Relaxed structures from a DFT study of interstitial Li at the In core of the Lomer edge dislocation in InP (F-43m)

They can include metastable forms and reference structures, such as a clean host or a free molecule. Learned potentials proposed many of the starting structures, and made any amorphous part.

The defect in the dipole's cell (In280LiP280, charge +1), relaxed in r2SCAN:
561
Lattice="20.6708 -20.9767 -2.0937 20.6722 20.9767 2.0832 0 0 16.707" pbc="T T T"
In 20.702 -18.762 -0.005
P 22.859 -17.258 -0.005
P 18.728 -17.21 -0.006
In 21.264 -12.775 -0.006
In 25.399 -12.805 -0.005
In 17.209 -12.647 -0.005
In 13.136 -12.454 -0.002
P 23.349 -11.265 -0.006
P 27.556 -11.349 -0.007
P 19.284 -11.203 -0.005
P 11.024 -11.103 0.001
P 15.232 -11.097 -0.006
In 8.95 -6.932 0.006
In 13.111 -6.929 0.006
In 17.198 -6.836 -0.002
In 21.207 -6.744 -0.005
In 25.361 -6.738 -0.006
In 29.585 -6.653 -0.007
In 33.804 -6.653 -0.008
P 11.027 -5.56 0.026
P 6.929 -5.454 0.028
P 15.118 -5.436 0
P 19.132 -5.23 -0.004
P 23.241 -5.227 -0.005
P 27.418 -5.177 -0.007
P 35.971 -5.177 -0.009
P 31.695 -5.062 -0.008
In 9.671 -1.215 0
In 12.411 -1.229 0.002
In 1.563 -0.765 0.002
In 5.716 -0.835 0.011
In 16.329 -0.845 -0.001
In 20.482 -0.768 -0.005
In 24.689 -0.737 -0.006
In 38.699 -0.736 -0.009
In 28.97 -0.649 -0.007
In 34.42 -0.649 -0.009
P 20.228 -20.208 2.083
In 23.124 -15.782 2.082
In 19.003 -15.744 2.083
P 25.285 -14.317 2.082
P 21.111 -14.25 2.083
P 17.118 -14.081 2.083
In 19.301 -9.757 2.084
In 23.367 -9.762 2.082
In 27.551 -9.798 2.081
In 11.026 -9.699 2.088
In 15.227 -9.701 2.086
P 8.922 -8.335 2.09
P 13.127 -8.333 2.09
P 17.276 -8.256 2.085
P 25.454 -8.258 2.082
P 21.318 -8.222 2.083
P 29.623 -8.207 2.081
In 11.025 -4.127 2.1
In 7.06 -4.01 2.101
In 14.99 -4.016 2.088
In 18.905 -3.766 2.084
In 23.021 -3.741 2.083
In 27.265 -3.664 2.081
In 36.123 -3.664 2.08
In 31.694 -3.511 2.08
P 9.074 -2.578 2.079
P 12.975 -2.582 2.089
P 5.251 -2.279 2.09
P 16.795 -2.279 2.085
P 20.886 -2.222 2.083
P 25.05 -2.208 2.082
P 38.339 -2.208 2.079
P 29.366 -2.117 2.081
P 34.023 -2.117 2.08
In 8.509 2.006 2.085
In 13.541 2.012 2.087
In 4.21 2.187 2.09
In 17.836 2.182 2.084
In 22.015 2.211 2.083
In 26.105 2.247 2.082
In 37.284 2.25 2.079
In 29.919 2.756 2.081
In 33.471 2.757 2.08
P 11.022 3.206 2.085
P 6.464 3.606 2.084
P 15.587 3.61 2.084
P 19.858 3.717 2.083
P 23.989 3.764 2.083
P 27.811 4.069 2.081
P 35.578 4.07 2.08
P 31.695 4.47 2.081
In 8.946 8.011 2.087
In 13.101 8.01 2.086
In 17.32 8.171 2.084
In 21.455 8.202 2.082
In 25.504 8.322 2.083
In 29.586 8.522 2.082
P 11.024 9.606 2.086
P 15.162 9.627 2.085
P 19.37 9.712 2.084
P 23.436 9.776 2.079
P 27.482 9.87 2.086
In 25.511 14.135 2.089
In 17.356 14.238 2.085
In 21.508 14.232 2.085
P 23.585 15.748 2.086
P 19.476 15.75 2.084
In 20.702 -18.762 4.171
P 22.859 -17.258 4.17
P 18.728 -17.208 4.172
In 21.265 -12.775 4.172
In 25.399 -12.805 4.169
In 17.213 -12.651 4.173
In 13.135 -12.453 4.173
P 23.35 -11.265 4.17
P 27.556 -11.349 4.169
P 19.285 -11.204 4.173
P 11.024 -11.103 4.174
P 15.236 -11.104 4.173
In 8.95 -6.925 4.175
In 13.102 -6.921 4.173
In 17.196 -6.834 4.173
In 21.206 -6.743 4.171
In 25.361 -6.738 4.17
In 29.584 -6.653 4.169
In 33.804 -6.653 4.168
P 11.023 -5.547 4.174
P 6.933 -5.441 4.175
P 15.116 -5.436 4.173
P 19.13 -5.229 4.172
P 23.241 -5.227 4.171
P 27.418 -5.177 4.17
P 35.971 -5.177 4.168
P 31.695 -5.062 4.169
In 9.656 -1.221 4.174
In 12.396 -1.221 4.174
In 1.564 -0.765 4.176
In 5.72 -0.84 4.176
In 16.326 -0.844 4.173
In 20.481 -0.768 4.172
In 24.689 -0.737 4.171
In 38.699 -0.736 4.167
In 28.969 -0.649 4.169
In 34.42 -0.649 4.168
P 7.935 0.615 4.175
P 14.111 0.617 4.173
P 3.75 0.739 4.176
P 18.295 0.737 4.172
P 22.488 0.767 4.171
P 26.702 0.826 4.171
P 36.687 0.828 4.167
P 30.578 1.375 4.169
P 32.811 1.376 4.169
In 11.022 4.805 4.174
In 6.659 5.099 4.175
In 15.392 5.104 4.173
In 19.594 5.192 4.171
In 23.713 5.229 4.171
In 27.697 5.503 4.169
In 35.694 5.504 4.168
In 31.696 5.823 4.169
P 8.922 6.442 4.175
P 13.124 6.441 4.173
P 17.436 6.663 4.172
P 21.607 6.726 4.17
P 25.598 6.891 4.171
P 29.59 7.132 4.17
P 33.801 7.133 4.169
In 11.023 11.169 4.174
In 15.166 11.177 4.173
In 19.35 11.213 4.173
In 23.414 11.216 4.172
In 27.494 11.275 4.172
P 17.264 12.718 4.173
P 25.441 12.716 4.174
P 13.095 12.769 4.174
P 21.4 12.754 4.172
In 19.696 17.236 4.173
In 23.811 17.213 4.174
P 21.831 18.756 4.172
In 11.024 -4.127 6.249
In 7.06 -4.01 6.248
P 20.228 -20.207 6.26
In 23.124 -15.784 6.259
In 19.003 -15.744 6.261
P 21.111 -14.251 6.26
P 25.281 -14.312 6.258
P 17.118 -14.081 6.263
In 19.301 -9.757 6.26
In 23.368 -9.762 6.258
In 27.551 -9.798 6.258
In 11.026 -9.699 6.26
In 15.227 -9.701 6.26
P 8.922 -8.335 6.259
P 13.127 -8.333 6.257
P 17.276 -8.256 6.26
P 25.454 -8.258 6.258
P 21.318 -8.222 6.259
P 29.623 -8.207 6.257
In 14.99 -4.016 6.259
In 18.905 -3.766 6.259
In 23.02 -3.741 6.259
In 27.265 -3.664 6.258
In 36.123 -3.664 6.256
In 31.694 -3.512 6.257
P 9.074 -2.578 6.268
P 12.975 -2.582 6.26
P 5.251 -2.279 6.261
P 16.795 -2.279 6.26
P 20.886 -2.222 6.26
P 25.05 -2.208 6.259
P 38.339 -2.207 6.255
P 29.366 -2.117 6.258
P 34.023 -2.117 6.256
In 8.509 2.006 6.264
In 13.541 2.012 6.26
In 4.21 2.187 6.262
In 17.837 2.183 6.26
In 22.014 2.211 6.259
In 26.105 2.248 6.259
In 37.285 2.25 6.255
In 29.919 2.757 6.257
In 33.471 2.757 6.257
P 11.022 3.207 6.263
P 6.464 3.606 6.266
P 15.587 3.61 6.262
P 19.859 3.718 6.26
P 23.988 3.764 6.26
P 27.811 4.069 6.258
P 35.578 4.07 6.257
P 31.695 4.47 6.257
In 8.946 8.011 6.262
In 13.101 8.009 6.261
In 17.319 8.171 6.261
In 21.452 8.198 6.26
In 25.506 8.324 6.258
In 29.585 8.523 6.258
P 11.024 9.606 6.262
P 15.162 9.627 6.261
P 19.369 9.711 6.261
P 23.432 9.77 6.259
P 27.483 9.872 6.258
In 25.521 14.143 6.258
In 17.356 14.238 6.261
In 21.51 14.233 6.26
P 19.477 15.75 6.26
P 23.587 15.747 6.259
In 20.702 -18.762 8.348
P 22.859 -17.259 8.348
P 18.728 -17.21 8.349
In 21.264 -12.775 8.348
In 25.398 -12.803 8.347
In 13.136 -12.454 8.349
P 23.348 -11.264 8.347
P 27.555 -11.349 8.346
P 19.284 -11.203 8.349
P 11.024 -11.103 8.347
In 8.95 -6.932 8.344
In 13.111 -6.929 8.341
In 17.198 -6.835 8.348
In 21.208 -6.744 8.347
In 25.361 -6.738 8.347
In 29.584 -6.653 8.346
In 33.804 -6.653 8.345
P 11.027 -5.56 8.323
P 6.929 -5.454 8.322
P 15.118 -5.436 8.347
P 19.132 -5.23 8.348
P 23.241 -5.227 8.347
P 27.418 -5.177 8.346
P 35.971 -5.177 8.345
P 31.695 -5.062 8.345
In 9.671 -1.215 8.348
In 12.411 -1.229 8.347
In 5.715 -0.834 8.34
In 16.329 -0.845 8.346
In 20.482 -0.768 8.348
In 24.689 -0.737 8.347
In 38.699 -0.736 8.343
In 28.97 -0.649 8.346
In 34.42 -0.649 8.345
P 14.113 0.619 8.349
P 18.296 0.738 8.348
P 22.488 0.767 8.348
P 26.702 0.827 8.347
P 36.687 0.828 8.344
P 30.578 1.375 8.346
P 32.811 1.375 8.345
In 11.023 4.809 8.349
In 6.655 5.108 8.349
In 15.392 5.104 8.349
In 19.594 5.192 8.349
In 23.713 5.229 8.348
In 27.697 5.503 8.346
In 35.693 5.504 8.345
In 31.696 5.823 8.345
P 17.436 6.663 8.35
P 21.607 6.726 8.35
P 25.598 6.891 8.346
P 29.59 7.132 8.346
P 33.801 7.133 8.345
In 15.166 11.177 8.35
In 19.35 11.213 8.349
In 23.414 11.216 8.346
In 27.494 11.275 8.345
P 17.263 12.718 8.349
P 25.441 12.716 8.343
P 21.4 12.754 8.348
In 19.696 17.236 8.348
In 23.811 17.213 8.345
P 21.831 18.756 8.347
In 17.209 -12.647 8.351
P 15.231 -11.097 8.352
In 1.562 -0.765 8.351
P 7.939 0.608 8.36
P 3.747 0.743 8.351
P 8.922 6.444 8.351
P 13.125 6.442 8.35
In 11.023 11.169 8.351
P 13.095 12.769 8.35
P 20.229 -20.207 10.437
In 23.124 -15.783 10.436
In 19.003 -15.743 10.437
P 21.11 -14.25 10.437
P 25.281 -14.312 10.435
P 17.117 -14.081 10.438
In 19.3 -9.757 10.438
In 23.366 -9.762 10.436
In 27.551 -9.798 10.435
In 11.03 -9.708 10.437
In 15.221 -9.694 10.44
P 8.921 -8.346 10.424
P 13.118 -8.322 10.438
P 17.273 -8.255 10.437
P 25.454 -8.258 10.435
P 21.316 -8.221 10.436
P 29.623 -8.207 10.434
In 11.076 -4.146 10.379
In 7.011 -4.011 10.367
In 15.008 -4.021 10.434
In 18.91 -3.768 10.436
In 23.022 -3.742 10.436
In 27.266 -3.665 10.435
In 36.123 -3.665 10.433
In 31.695 -3.512 10.434
P 12.993 -2.58 10.437
P 5.236 -2.265 10.434
P 16.802 -2.277 10.436
P 20.888 -2.221 10.437
P 25.051 -2.208 10.436
P 38.338 -2.207 10.432
P 29.367 -2.117 10.435
P 34.023 -2.117 10.433
In 8.508 2.03 10.432
In 13.543 2.012 10.437
In 4.21 2.185 10.441
In 17.837 2.183 10.436
In 22.015 2.211 10.436
In 26.105 2.248 10.436
In 37.284 2.25 10.432
In 29.919 2.756 10.434
In 33.471 2.757 10.434
P 11.023 3.211 10.439
P 6.457 3.616 10.439
P 15.587 3.611 10.438
P 19.859 3.717 10.437
P 23.989 3.765 10.436
P 27.812 4.069 10.434
P 35.578 4.07 10.433
P 31.695 4.47 10.434
In 8.946 8.012 10.439
In 13.101 8.01 10.439
In 17.32 8.172 10.438
In 21.455 8.202 10.438
In 25.504 8.322 10.434
In 29.586 8.522 10.434
P 11.024 9.606 10.439
P 15.163 9.627 10.438
P 19.37 9.712 10.438
P 23.436 9.776 10.438
P 27.482 9.87 10.431
In 25.511 14.135 10.428
In 17.356 14.238 10.438
In 21.508 14.232 10.435
P 23.585 15.748 10.433
P 19.476 15.75 10.437
P 9.082 -2.596 10.467
In 20.702 -18.762 12.526
P 22.859 -17.259 12.524
P 18.728 -17.209 12.525
In 21.264 -12.775 12.525
In 25.398 -12.803 12.524
In 17.209 -12.647 12.526
In 13.136 -12.455 12.527
P 23.348 -11.264 12.524
P 27.555 -11.349 12.523
P 19.283 -11.203 12.526
P 11.023 -11.103 12.528
P 15.231 -11.098 12.527
In 8.943 -6.994 12.528
In 13.111 -6.925 12.527
In 17.195 -6.837 12.526
In 21.206 -6.744 12.525
In 25.36 -6.738 12.524
In 29.585 -6.653 12.523
In 33.805 -6.653 12.522
P 11.008 -5.541 12.528
P 6.951 -5.414 12.528
P 15.115 -5.431 12.527
P 19.128 -5.23 12.525
P 23.24 -5.228 12.525
P 27.418 -5.177 12.523
P 35.974 -5.177 12.521
P 31.695 -5.062 12.522
Li 9.038 -3.968 12.528
In 12.434 -1.237 12.528
In 9.7 -1.108 12.527
In 1.563 -0.765 12.53
In 5.721 -0.844 12.529
In 16.338 -0.846 12.526
In 20.485 -0.768 12.525
In 24.691 -0.737 12.524
In 38.699 -0.736 12.521
In 28.97 -0.65 12.523
In 34.42 -0.649 12.522
P 7.918 0.643 12.528
P 14.123 0.621 12.527
P 3.753 0.737 12.53
P 18.301 0.74 12.525
P 22.49 0.767 12.525
P 26.703 0.827 12.524
P 36.687 0.828 12.521
P 30.579 1.375 12.522
P 32.812 1.375 12.522
In 11.022 4.811 12.528
In 6.655 5.109 12.529
In 15.392 5.105 12.527
In 19.594 5.192 12.526
In 23.714 5.229 12.525
In 27.698 5.502 12.523
In 35.693 5.504 12.522
In 31.695 5.823 12.522
P 8.921 6.445 12.528
P 13.125 6.443 12.527
P 17.437 6.663 12.526
P 21.607 6.726 12.525
P 25.599 6.892 12.523
P 29.59 7.132 12.522
P 33.8 7.133 12.521
In 11.024 11.169 12.528
In 15.168 11.178 12.527
In 19.352 11.214 12.526
In 23.42 11.222 12.527
In 27.49 11.264 12.52
P 17.266 12.719 12.526
P 25.452 12.726 12.525
P 13.096 12.769 12.527
P 21.404 12.756 12.525
In 19.694 17.236 12.525
In 23.802 17.211 12.519
P 21.828 18.759 12.524
P 20.228 -20.208 14.614
In 23.124 -15.784 14.613
In 19.003 -15.743 14.614
P 21.111 -14.25 14.613
P 25.28 -14.312 14.613
P 17.117 -14.081 14.614
In 19.3 -9.757 14.614
In 23.367 -9.762 14.613
In 27.551 -9.798 14.612
In 11.03 -9.708 14.618
In 15.221 -9.694 14.613
P 8.921 -8.346 14.632
P 13.118 -8.322 14.616
P 17.273 -8.255 14.615
P 25.454 -8.258 14.612
P 21.316 -8.222 14.614
P 29.623 -8.207 14.611
In 15.008 -4.021 14.62
In 18.91 -3.768 14.615
In 23.022 -3.742 14.613
In 27.266 -3.665 14.612
In 36.123 -3.665 14.61
In 31.695 -3.512 14.611
P 9.082 -2.596 14.588
P 12.993 -2.58 14.619
P 5.236 -2.265 14.624
P 16.802 -2.277 14.616
P 20.889 -2.221 14.614
P 25.051 -2.208 14.613
P 38.338 -2.207 14.609
P 29.367 -2.117 14.611
P 34.023 -2.117 14.61
In 8.508 2.03 14.625
In 13.543 2.012 14.617
In 4.21 2.185 14.619
In 17.837 2.183 14.615
In 22.015 2.211 14.613
In 26.106 2.247 14.613
In 37.284 2.25 14.609
In 29.919 2.756 14.611
In 33.471 2.757 14.611
P 11.023 3.211 14.616
P 6.457 3.616 14.619
P 15.587 3.611 14.615
P 19.859 3.717 14.614
P 23.989 3.764 14.613
P 27.812 4.069 14.611
P 35.578 4.07 14.61
P 31.694 4.471 14.611
In 8.946 8.012 14.617
In 13.101 8.01 14.616
In 17.32 8.171 14.615
In 21.454 8.201 14.613
In 25.506 8.322 14.612
In 29.585 8.52 14.611
P 11.024 9.606 14.616
P 15.163 9.627 14.615
P 19.37 9.712 14.614
P 23.436 9.774 14.612
P 27.484 9.871 14.612
In 25.523 14.144 14.612
In 17.36 14.238 14.615
In 21.515 14.233 14.613
P 19.482 15.75 14.614
P 23.596 15.753 14.613
In 11.076 -4.146 14.676
In 7.012 -4.011 14.689
P 7.938 0.608 16.697
P 14.113 0.619 16.704
P 3.747 0.742 16.708
P 18.296 0.738 16.702
P 22.488 0.767 16.701
P 26.703 0.826 16.701
P 36.687 0.828 16.697
P 30.578 1.375 16.699
P 32.811 1.375 16.699
In 11.023 4.809 16.707
In 6.655 5.109 16.708
In 15.392 5.104 16.704
In 19.594 5.192 16.702
In 23.714 5.229 16.701
In 27.698 5.502 16.7
In 35.693 5.504 16.698
In 31.695 5.823 16.699
P 8.922 6.444 16.705
P 13.125 6.442 16.704
P 17.437 6.663 16.703
P 21.608 6.726 16.701
P 25.599 6.892 16.701
P 29.59 7.132 16.7
P 33.8 7.133 16.699
In 11.024 11.169 16.705
In 15.168 11.177 16.704
In 19.352 11.214 16.702
In 23.42 11.222 16.698
In 27.49 11.264 16.704
P 17.266 12.719 16.703
P 25.452 12.726 16.699
P 13.096 12.769 16.704
P 21.404 12.757 16.702
In 19.694 17.236 16.703
In 23.802 17.211 16.706
P 21.828 18.759 16.702
